Relaxed structures from a DFT study of Co at the Σ3 (112)[1-10] symmetric tilt grain boundary in fcc Cu

They can include metastable forms and reference structures, such as a clean host or a free molecule. Learned potentials proposed many of the starting structures, and made any amorphous part.

A periodic cell (CoCu231, net moment 1.9 μB), relaxed in r2SCAN with the first 20 atoms held:
232
Lattice="5.0567 6.1932 0 -5.0567 6.1932 0 0 0 42.5377" pbc="T T T"
Cu 0 0.061 0.922
Cu -1.264 4.151 0.874
Cu 1.264 4.15 0.874
Cu -2.528 6.254 0.922
Cu 0 6.254 0.922
Cu 2.528 6.254 0.922
Cu -1.264 10.344 0.874
Cu 1.264 10.344 0.874
Cu -2.529 3.63 40.982
Cu 0 3.63 40.982
Cu 2.529 3.63 40.982
Cu 0 9.823 40.982
Cu -3.793 5.758 41.424
Cu -1.264 5.758 41.424
Cu 1.264 5.758 41.424
Cu 3.793 5.758 41.424
Cu -1.264 1.926 42.401
Cu 1.264 1.926 42.401
Cu -1.264 8.119 42.401
Cu 1.264 8.119 42.401
Cu 0.001 2.33 2.026
Cu -2.527 8.523 2.026
Cu 0.002 8.523 2.026
Cu 2.53 8.523 2.025
Cu -3.791 6.582 2.959
Cu -1.262 6.582 2.959
Cu 1.266 6.582 2.959
Cu 3.794 6.582 2.959
Cu -2.525 4.497 3.239
Cu 0.003 4.497 3.238
Cu 2.531 4.497 3.238
Cu 0.003 10.69 3.238
Cu -1.262 2.537 4.212
Cu 1.267 2.537 4.212
Cu -1.261 8.73 4.212
Cu 1.267 8.73 4.212
Cu 0.002 0.489 5.033
Cu -2.527 6.682 5.033
Cu 0.002 6.682 5.033
Cu 2.53 6.682 5.033
Cu -1.263 4.617 5.559
Cu 1.265 4.617 5.559
Cu -1.263 10.811 5.559
Cu 1.265 10.811 5.559
Cu 0.001 2.584 6.4
Cu -2.527 8.777 6.4
Cu 0.001 8.777 6.4
Cu 2.529 8.777 6.401
Cu -3.793 6.707 7.161
Cu -1.264 6.707 7.162
Cu 1.264 6.707 7.161
Cu 3.793 6.707 7.161
Cu -2.53 4.647 7.805
Cu -0.002 4.647 7.806
Cu 2.527 4.647 7.806
Cu -0.002 10.84 7.806
Cu -1.266 2.594 8.588
Cu 1.262 2.594 8.587
Cu -1.266 8.787 8.587
Cu 1.262 8.787 8.588
Cu -0.003 0.528 9.326
Cu -2.531 6.721 9.325
Cu -0.003 6.721 9.326
Cu 2.526 6.721 9.325
Cu -3.797 4.661 10.018
Cu -1.269 4.661 10.018
Cu 1.26 4.661 10.019
Cu 3.788 4.661 10.019
Cu -0.004 2.603 10.777
Cu -2.533 8.796 10.776
Cu -0.004 8.796 10.777
Cu 2.524 8.796 10.776
Cu -3.798 6.734 11.505
Cu -1.269 6.734 11.505
Cu 1.26 6.733 11.505
Cu 3.787 6.733 11.505
Cu -2.535 4.671 12.214
Cu -0.006 4.671 12.213
Cu 2.522 4.67 12.215
Cu -0.007 10.864 12.214
Cu -1.271 2.611 12.971
Cu 1.258 2.611 12.972
Cu -1.271 8.804 12.972
Cu 1.258 8.804 12.971
Cu -0.008 0.55 13.688
Cu -2.536 6.744 13.688
Cu -0.006 6.743 13.688
Cu 2.521 6.742 13.69
Cu -3.801 4.678 14.4
Cu -1.272 4.678 14.4
Cu 1.255 4.679 14.402
Cu 3.785 4.679 14.402
Cu -0.01 2.62 15.177
Cu -2.537 8.812 15.179
Cu -0.007 8.813 15.177
Cu 2.52 8.811 15.177
Cu -3.803 6.756 15.868
Cu -1.273 6.756 15.868
Cu 1.255 6.755 15.87
Cu 3.783 6.755 15.87
Cu -2.539 4.687 16.578
Cu -0.013 4.688 16.578
Cu 2.518 4.686 16.577
Cu -0.008 10.881 16.579
Cu -1.276 2.625 17.406
Cu 1.251 2.629 17.402
Cu -1.273 8.822 17.402
Cu 1.254 8.818 17.406
Cu -0.011 0.575 18.038
Co -2.541 6.77 18.041
Cu -0.012 6.768 18.038
Cu 2.517 6.767 18.037
Cu -3.805 4.687 18.742
Cu -1.277 4.687 18.742
Cu 1.253 4.688 18.741
Cu 3.78 4.688 18.741
Cu -0.01 2.662 19.709
Cu -2.54 8.853 19.707
Cu -0.013 8.855 19.709
Cu 2.517 8.857 19.713
Cu -3.805 6.724 20.164
Cu -1.274 6.725 20.164
Cu 1.255 6.726 20.16
Cu 3.78 6.726 20.16
Cu -1.274 4.37 21.131
Cu 1.254 4.369 21.132
Cu -1.276 10.562 21.132
Cu 1.252 10.563 21.131
Cu -1.278 2.14 22.122
Cu 1.25 2.139 22.129
Cu -1.278 8.332 22.129
Cu 1.25 8.334 22.122
Cu -0.015 0.036 22.208
Cu -2.54 6.227 22.206
Cu -0.009 6.229 22.207
Cu 2.516 6.229 22.206
Cu -2.542 3.949 23.293
Cu -0.015 3.951 23.291
Cu 2.515 3.95 23.293
Cu -0.013 10.144 23.292
Cu -3.807 5.884 24.239
Cu -1.278 5.883 24.239
Cu 1.251 5.883 24.241
Cu 3.777 5.883 24.241
Cu -0.016 1.779 24.494
Cu -2.544 7.971 24.495
Cu -0.015 7.972 24.495
Cu 2.513 7.972 24.492
Cu -1.279 3.732 25.48
Cu 1.249 3.732 25.48
Cu -1.279 9.925 25.48
Cu 1.249 9.925 25.48
Cu -2.542 5.779 26.309
Cu -0.014 5.779 26.309
Cu 2.514 5.779 26.311
Cu -0.014 11.973 26.309
Cu -1.278 1.652 26.822
Cu 1.251 1.652 26.822
Cu -1.277 7.845 26.823
Cu 1.251 7.845 26.822
Cu -2.541 3.685 27.669
Cu -0.013 3.685 27.669
Cu 2.515 3.685 27.669
Cu -0.013 9.878 27.669
Cu -3.804 5.758 28.434
Cu -1.276 5.758 28.434
Cu 1.252 5.758 28.434
Cu 3.781 5.758 28.434
Cu -0.01 1.626 29.074
Cu -2.538 7.819 29.074
Cu -0.01 7.82 29.074
Cu 2.518 7.819 29.074
Cu -1.274 3.68 29.857
Cu 1.254 3.68 29.857
Cu -1.274 9.874 29.857
Cu 1.254 9.874 29.857
Cu -2.537 5.749 30.597
Cu -0.009 5.749 30.597
Cu 2.52 5.749 30.596
Cu -0.008 11.942 30.597
Cu -1.272 1.618 31.288
Cu 1.257 1.618 31.288
Cu -1.272 7.811 31.288
Cu 1.257 7.811 31.288
Cu -2.536 3.678 32.046
Cu -0.007 3.678 32.046
Cu 2.521 3.678 32.046
Cu -0.007 9.872 32.046
Cu -3.799 5.743 32.777
Cu -1.271 5.743 32.777
Cu 1.258 5.743 32.776
Cu 3.786 5.743 32.776
Cu -0.005 1.614 33.484
Cu -2.534 7.807 33.484
Cu -0.005 7.807 33.484
Cu 2.523 7.807 33.485
Cu -1.269 3.675 34.242
Cu 1.259 3.675 34.242
Cu -1.269 9.869 34.242
Cu 1.259 9.869 34.242
Cu -2.532 5.738 34.96
Cu -0.004 5.738 34.96
Cu 2.524 5.738 34.96
Cu -0.004 11.932 34.96
Cu -1.267 1.611 35.672
Cu 1.261 1.611 35.672
Cu -1.267 7.804 35.672
Cu 1.261 7.804 35.672
Cu -2.531 3.673 36.448
Cu -0.003 3.673 36.448
Cu 2.526 3.673 36.448
Cu -0.003 9.866 36.448
Cu -3.794 5.731 37.14
Cu -1.266 5.731 37.14
Cu 1.263 5.731 37.14
Cu 3.791 5.731 37.14
Cu -0.001 1.609 37.849
Cu -2.529 7.802 37.849
Cu -0.001 7.802 37.849
Cu 2.528 7.802 37.849
Cu -1.265 3.669 38.676
Cu 1.264 3.669 38.676
Cu -1.265 9.862 38.676
Cu 1.264 9.862 38.676
Cu -2.528 5.721 39.304
Cu 0 5.721 39.304
Cu 2.528 5.721 39.304
Cu 0 11.914 39.304
Cu -1.263 1.607 40.011
Cu 1.266 1.607 40.011
Cu -1.263 7.8 40.011
Cu 1.266 7.8 40.011

A periodic cell (CoCu231, net moment 1.9 μB), relaxed in r2SCAN with the first 20 atoms held:
232
Lattice="5.0567 6.1932 0 -5.0567 6.1932 0 0 0 42.5377" pbc="T T T"
Cu 0 0.061 0.922
Cu -1.264 4.151 0.874
Cu 1.264 4.15 0.874
Cu -2.528 6.254 0.922
Cu 0 6.254 0.922
Cu 2.528 6.254 0.922
Cu -1.264 10.344 0.874
Cu 1.264 10.344 0.874
Cu -2.529 3.63 40.982
Cu 0 3.63 40.982
Cu 2.529 3.63 40.982
Cu 0 9.823 40.982
Cu -3.793 5.758 41.424
Cu -1.264 5.758 41.424
Cu 1.264 5.758 41.424
Cu 3.793 5.758 41.424
Cu -1.264 1.926 42.401
Cu 1.264 1.926 42.401
Cu -1.264 8.119 42.401
Cu 1.264 8.119 42.401
Cu 0.001 2.329 2.026
Cu -2.527 8.522 2.026
Cu 0.001 8.522 2.026
Cu 2.53 8.522 2.026
Cu -3.791 6.58 2.959
Cu -1.262 6.58 2.959
Cu 1.266 6.58 2.959
Cu 3.794 6.58 2.959
Cu -2.525 4.494 3.241
Cu 0.003 4.494 3.241
Cu 2.531 4.494 3.241
Cu 0.003 10.688 3.241
Cu -1.262 2.532 4.213
Cu 1.267 2.533 4.213
Cu -1.262 8.726 4.213
Cu 1.267 8.726 4.213
Cu 0.002 0.482 5.033
Cu -2.527 6.676 5.034
Cu 0.002 6.676 5.034
Cu 2.53 6.676 5.033
Cu -1.263 4.611 5.561
Cu 1.265 4.611 5.561
Cu -1.263 10.805 5.561
Cu 1.265 10.805 5.561
Cu 0.001 2.577 6.402
Cu -2.528 8.77 6.402
Cu 0.001 8.77 6.402
Cu 2.529 8.77 6.402
Cu -3.793 6.699 7.163
Cu -1.265 6.699 7.163
Cu 1.264 6.699 7.163
Cu 3.792 6.699 7.162
Cu -2.531 4.639 7.808
Cu -0.002 4.639 7.808
Cu 2.526 4.639 7.808
Cu -0.002 10.832 7.808
Cu -1.266 2.585 8.589
Cu 1.262 2.585 8.589
Cu -1.266 8.778 8.589
Cu 1.262 8.778 8.589
Cu -0.003 0.518 9.327
Cu -2.531 6.712 9.327
Cu -0.003 6.712 9.327
Cu 2.525 6.712 9.327
Cu -3.797 4.651 10.021
Cu -1.269 4.651 10.02
Cu 1.26 4.651 10.021
Cu 3.788 4.651 10.021
Cu -0.004 2.592 10.779
Cu -2.533 8.785 10.779
Cu -0.004 8.785 10.779
Cu 2.524 8.785 10.779
Cu -3.798 6.722 11.507
Cu -1.27 6.722 11.508
Cu 1.259 6.723 11.507
Cu 3.787 6.722 11.508
Cu -2.535 4.659 12.216
Cu -0.007 4.66 12.216
Cu 2.522 4.659 12.216
Cu -0.006 10.853 12.216
Cu -1.271 2.599 12.974
Cu 1.257 2.599 12.974
Cu -1.271 8.792 12.975
Cu 1.258 8.792 12.974
Cu -0.008 0.538 13.692
Cu -2.537 6.731 13.691
Cu -0.007 6.731 13.691
Cu 2.521 6.731 13.692
Cu -3.801 4.666 14.403
Cu -1.273 4.666 14.404
Cu 1.256 4.666 14.403
Cu 3.784 4.667 14.403
Cu -0.009 2.606 15.181
Cu -2.537 8.799 15.181
Cu -0.009 8.799 15.181
Cu 2.52 8.799 15.181
Cu -3.803 6.742 15.872
Cu -1.274 6.742 15.87
Cu 1.255 6.742 15.872
Cu 3.783 6.743 15.872
Cu -2.54 4.672 16.579
Cu -0.01 4.672 16.579
Cu 2.518 4.673 16.58
Cu -0.011 10.866 16.58
Cu -1.275 2.616 17.409
Cu 1.253 2.615 17.409
Cu -1.275 8.809 17.409
Cu 1.253 8.808 17.409
Cu -0.012 0.565 18.037
Cu -2.539 6.757 18.033
Cu -0.012 6.758 18.033
Cu 2.518 6.758 18.037
Cu -3.805 4.68 18.741
Cu -1.276 4.681 18.741
Cu 1.252 4.68 18.741
Cu 3.78 4.681 18.745
Cu -0.012 2.659 19.715
Cu -2.54 8.856 19.715
Cu -0.013 8.856 19.715
Cu 2.516 8.853 19.715
Cu -3.801 6.723 20.153
Cu -1.276 6.727 20.153
Cu 1.249 6.724 20.153
Cu 3.781 6.723 20.159
Cu -1.276 4.362 21.131
Cu 1.251 4.367 21.132
Cu -1.276 10.561 21.138
Cu 1.253 10.56 21.132
Cu -1.28 2.131 22.136
Cu 1.253 2.139 22.128
Cu -1.28 8.334 22.134
Cu 1.245 8.332 22.128
Cu -0.003 0.034 22.195
Cu -2.536 6.227 22.196
Cu -0.019 6.227 22.196
Cu 2.505 6.228 22.195
Cu -2.542 3.949 23.291
Cu -0.016 3.95 23.291
Cu 2.512 3.959 23.303
Cu -0.014 10.152 23.303
Cu -3.793 5.89 24.233
Cu -1.279 5.886 24.236
Cu 1.234 5.891 24.233
Co 3.778 5.916 24.214
Cu -0.008 1.783 24.5
Cu -2.541 7.976 24.499
Cu -0.022 7.977 24.498
Cu 2.503 7.975 24.501
Cu -1.281 3.734 25.478
Cu 1.247 3.738 25.481
Cu -1.281 9.922 25.487
Cu 1.248 9.931 25.481
Cu -2.541 5.781 26.309
Cu -0.018 5.781 26.309
Cu 2.513 5.779 26.295
Cu -0.015 11.972 26.296
Cu -1.279 1.652 26.82
Cu 1.249 1.654 26.823
Cu -1.279 7.843 26.831
Cu 1.25 7.847 26.823
Cu -2.543 3.687 27.669
Cu -0.015 3.687 27.669
Cu 2.513 3.686 27.67
Cu -0.013 9.88 27.67
Cu -3.807 5.759 28.43
Cu -1.277 5.757 28.436
Cu 1.253 5.759 28.43
Cu 3.779 5.76 28.425
Cu -0.012 1.628 29.073
Cu -2.541 7.82 29.074
Cu -0.01 7.82 29.074
Cu 2.518 7.821 29.074
Cu -1.276 3.68 29.856
Cu 1.253 3.682 29.857
Cu -1.276 9.876 29.855
Cu 1.253 9.875 29.857
Cu -2.539 5.75 30.596
Cu -0.01 5.75 30.596
Cu 2.519 5.751 30.593
Cu -0.011 11.944 30.593
Cu -1.273 1.618 31.289
Cu 1.255 1.619 31.288
Cu -1.273 7.812 31.287
Cu 1.256 7.812 31.288
Cu -2.537 3.679 32.045
Cu -0.009 3.679 32.045
Cu 2.52 3.679 32.045
Cu -0.009 9.873 32.045
Cu -3.801 5.744 32.775
Cu -1.272 5.743 32.776
Cu 1.257 5.744 32.775
Cu 3.785 5.743 32.775
Cu -0.006 1.614 33.484
Cu -2.535 7.808 33.484
Cu -0.007 7.808 33.484
Cu 2.522 7.808 33.484
Cu -1.27 3.676 34.241
Cu 1.258 3.676 34.24
Cu -1.27 9.869 34.241
Cu 1.258 9.869 34.24
Cu -2.534 5.739 34.959
Cu -0.005 5.739 34.959
Cu 2.523 5.739 34.959
Cu -0.005 11.932 34.959
Cu -1.268 1.612 35.672
Cu 1.26 1.612 35.672
Cu -1.268 7.805 35.672
Cu 1.26 7.805 35.672
Cu -2.532 3.673 36.448
Cu -0.004 3.674 36.448
Cu 2.525 3.673 36.447
Cu -0.003 9.867 36.447
Cu -3.795 5.731 37.14
Cu -1.267 5.732 37.139
Cu 1.262 5.732 37.14
Cu 3.79 5.732 37.139
Cu -0.002 1.609 37.848
Cu -2.53 7.803 37.848
Cu -0.002 7.803 37.848
Cu 2.527 7.803 37.848
Cu -1.265 3.669 38.676
Cu 1.263 3.669 38.676
Cu -1.265 9.862 38.675
Cu 1.263 9.862 38.676
Cu -2.529 5.721 39.304
Cu -0.001 5.721 39.304
Cu 2.528 5.721 39.304
Cu 0 11.914 39.304
Cu -1.264 1.607 40.011
Cu 1.265 1.607 40.011
Cu -1.264 7.8 40.011
Cu 1.265 7.8 40.011

A periodic cell (CoCu231, net moment 1.9 μB), relaxed in r2SCAN with the first 20 atoms held:
232
Lattice="5.0567 6.1932 0 -5.0567 6.1932 0 0 0 42.5377" pbc="T T T"
Cu 0 0.061 0.922
Cu -1.264 4.151 0.874
Cu 1.264 4.15 0.874
Cu -2.528 6.254 0.922
Cu 0 6.254 0.922
Cu 2.528 6.254 0.922
Cu -1.264 10.344 0.874
Cu 1.264 10.344 0.874
Cu -2.529 3.63 40.982
Cu 0 3.63 40.982
Cu 2.529 3.63 40.982
Cu 0 9.823 40.982
Cu -3.793 5.758 41.424
Cu -1.264 5.758 41.424
Cu 1.264 5.758 41.424
Cu 3.793 5.758 41.424
Cu -1.264 1.926 42.401
Cu 1.264 1.926 42.401
Cu -1.264 8.119 42.401
Cu 1.264 8.119 42.401
Cu 0.001 2.327 2.026
Cu -2.527 8.521 2.026
Cu 0.002 8.521 2.026
Cu 2.53 8.521 2.026
Cu -3.791 6.575 2.958
Cu -1.263 6.575 2.958
Cu 1.266 6.575 2.958
Cu 3.794 6.575 2.958
Cu -2.525 4.49 3.244
Cu 0.003 4.49 3.244
Cu 2.531 4.49 3.244
Cu 0.003 10.683 3.244
Cu -1.262 2.525 4.214
Cu 1.267 2.525 4.214
Cu -1.262 8.718 4.214
Cu 1.267 8.718 4.214
Cu 0.002 0.472 5.033
Cu -2.527 6.665 5.033
Cu 0.001 6.665 5.033
Cu 2.53 6.665 5.032
Cu -1.263 4.601 5.564
Cu 1.265 4.601 5.564
Cu -1.264 10.794 5.564
Cu 1.265 10.794 5.564
Cu 0.001 2.564 6.402
Cu -2.528 8.757 6.402
Cu 0 8.757 6.402
Cu 2.529 8.757 6.402
Cu -3.793 6.685 7.162
Cu -1.265 6.685 7.162
Cu 1.264 6.685 7.162
Cu 3.792 6.685 7.162
Cu -2.531 4.624 7.81
Cu -0.003 4.624 7.81
Cu 2.526 4.624 7.81
Cu -0.002 10.817 7.81
Cu -1.267 2.569 8.589
Cu 1.262 2.569 8.59
Cu -1.267 8.763 8.59
Cu 1.262 8.762 8.589
Cu -0.004 0.501 9.327
Cu -2.532 6.695 9.328
Cu -0.003 6.695 9.327
Cu 2.525 6.695 9.327
Cu -1.269 4.633 10.021
Cu 1.259 4.633 10.022
Cu -1.269 10.827 10.022
Cu 1.259 10.826 10.022
Cu -0.005 2.573 10.779
Cu -2.533 8.766 10.78
Cu -0.005 8.766 10.779
Cu 2.524 8.767 10.779
Cu -3.799 6.703 11.508
Cu -1.269 6.702 11.508
Cu 1.259 6.703 11.508
Cu 3.787 6.703 11.508
Cu -2.535 4.639 12.217
Cu -0.007 4.638 12.217
Cu 2.521 4.639 12.217
Cu -0.007 10.832 12.217
Cu -1.271 2.577 12.975
Cu 1.257 2.577 12.975
Cu -1.271 8.771 12.975
Cu 1.257 8.77 12.975
Cu -0.009 0.514 13.692
Cu -2.537 6.708 13.69
Cu -0.008 6.708 13.692
Cu 2.52 6.708 13.692
Cu -1.273 4.642 14.404
Cu 1.255 4.643 14.404
Cu 3.783 4.643 14.404
Cu 1.255 10.835 14.404
Cu -0.009 2.58 15.182
Cu -2.538 8.775 15.181
Cu -0.009 8.774 15.182
Cu 2.519 8.774 15.181
Cu -3.803 6.717 15.869
Cu -1.275 6.717 15.869
Cu 1.255 6.716 15.872
Cu 3.782 6.717 15.873
Cu -2.539 4.645 16.58
Cu -0.01 4.645 16.581
Cu 2.517 4.647 16.581
Cu -0.012 10.839 16.581
Cu -1.276 2.587 17.411
Cu 1.253 2.589 17.41
Cu -1.276 8.782 17.41
Cu 1.253 8.78 17.41
Cu -0.01 0.535 18.032
Cu -2.541 6.729 18.03
Cu -0.014 6.729 18.032
Cu 2.516 6.729 18.038
Cu -1.278 4.65 18.743
Cu 1.251 4.651 18.746
Cu 3.78 4.65 18.746
Cu 1.253 10.843 18.743
Cu -0.012 2.629 19.716
Cu -2.542 8.828 19.719
Cu -0.014 8.823 19.716
Cu 2.515 8.817 19.718
Cu -3.799 6.695 20.15
Cu -1.283 6.695 20.15
Cu 1.242 6.694 20.152
Cu 3.789 6.694 20.152
Cu -1.281 4.326 21.133
Cu 1.248 4.335 21.14
Cu -1.276 10.528 21.14
Cu 1.253 10.519 21.134
Cu 1.25 2.105 22.139
Cu -1.284 8.299 22.138
Cu 0.002 0.002 22.188
Cu -1.275 2.102 22.157
Cu -2.543 6.193 22.193
Cu -0.032 6.195 22.188
Co 2.513 6.212 22.163
Cu 1.241 8.295 22.157
Cu -2.545 3.928 23.298
Cu -0.015 3.931 23.298
Cu 2.512 3.918 23.3
Cu -0.018 10.125 23.298
Cu -3.808 5.875 24.229
Cu -1.281 5.875 24.229
Cu 1.251 5.88 24.213
Cu 3.773 5.88 24.213
Cu -0.017 1.77 24.52
Cu -2.546 7.958 24.523
Cu -0.018 7.963 24.519
Cu 2.511 7.968 24.531
Cu -1.279 3.739 25.488
Cu 1.247 3.739 25.483
Cu -1.281 9.931 25.483
Cu 1.245 9.932 25.487
Cu -2.544 5.791 26.304
Cu -0.013 5.794 26.299
Cu 2.513 5.795 26.295
Cu -0.019 11.987 26.299
Cu -1.279 1.665 26.84
Cu 1.249 1.663 26.835
Cu -1.278 7.856 26.835
Cu 1.249 7.858 26.84
Cu -2.543 3.7 27.674
Cu -0.014 3.701 27.673
Cu 2.514 3.701 27.671
Cu -0.016 9.894 27.673
Cu -3.807 5.772 28.431
Cu -1.277 5.772 28.431
Cu 1.252 5.773 28.43
Cu 3.778 5.773 28.431
Cu -0.011 1.64 29.082
Cu -2.54 7.834 29.079
Cu -0.012 7.833 29.082
Cu 2.517 7.832 29.083
Cu -1.276 3.695 29.859
Cu 1.253 3.695 29.859
Cu -1.276 9.888 29.859
Cu 1.253 9.888 29.859
Cu -2.539 5.762 30.597
Cu -0.01 5.762 30.597
Cu 2.518 5.761 30.598
Cu -0.011 11.956 30.597
Cu -1.273 1.63 31.293
Cu 1.256 1.63 31.292
Cu -1.274 7.823 31.292
Cu 1.255 7.823 31.293
Cu -2.537 3.69 32.048
Cu -0.009 3.69 32.048
Cu 2.519 3.69 32.049
Cu -0.009 9.883 32.048
Cu -3.801 5.753 32.778
Cu -1.272 5.753 32.778
Cu 1.256 5.753 32.778
Cu 3.785 5.753 32.778
Cu -0.006 1.624 33.487
Cu -2.535 7.816 33.487
Cu -0.007 7.817 33.487
Cu 2.522 7.817 33.487
Cu -1.27 3.684 34.243
Cu 1.258 3.684 34.243
Cu -1.27 9.877 34.243
Cu 1.258 9.877 34.243
Cu -2.534 5.746 34.961
Cu -0.005 5.746 34.961
Cu 2.523 5.746 34.961
Cu -0.005 11.939 34.961
Cu -1.268 1.618 35.673
Cu 1.26 1.618 35.674
Cu -1.268 7.811 35.674
Cu 1.26 7.811 35.674
Cu -2.532 3.679 36.449
Cu -0.004 3.679 36.45
Cu 2.525 3.679 36.449
Cu -0.004 9.872 36.45
Cu -3.795 5.736 37.141
Cu -1.267 5.736 37.141
Cu 1.261 5.737 37.141
Cu 3.79 5.736 37.141
Cu -0.002 1.614 37.849
Cu -2.53 7.807 37.85
Cu -0.002 7.807 37.849
Cu 2.527 7.807 37.849
Cu -1.265 3.672 38.677
Cu 1.263 3.672 38.677
Cu -1.265 9.865 38.677
Cu 1.263 9.865 38.677
Cu -2.529 5.723 39.304
Cu -0.001 5.723 39.304
Cu 2.528 5.723 39.305
Cu -0.001 11.917 39.304
Cu -1.264 1.608 40.011
Cu 1.265 1.608 40.011
Cu -1.263 7.801 40.011
Cu 1.265 7.801 40.011
